Relaxed structures: bilayer Na2Sn(OH)6

The layers stand free in vacuum.

One layer alone (6 H, 2 Na, 6 O and 1 Sn atoms), relaxed in r2SCAN+rVV10:
15
Lattice="5.8435 0 0 -2.9218 5.0607 0 0 0 22.68" pbc="T T F"
H 0.099 1.645 11.787
H -1.547 4.152 11.787
H 1.448 4.324 11.787
O 0.72 1.803 12.505
O -1.72 3.536 12.505
O 1 4.782 12.505
Na 2.922 1.687 13.255
Sn 0 3.374 13.636
Na 0 0 14.026
O -1.002 1.967 14.769
O 1.719 3.21 14.769
O -0.717 4.944 14.769
H 2.822 0.034 15.49
H 4.403 2.427 15.49
H 1.541 2.599 15.49
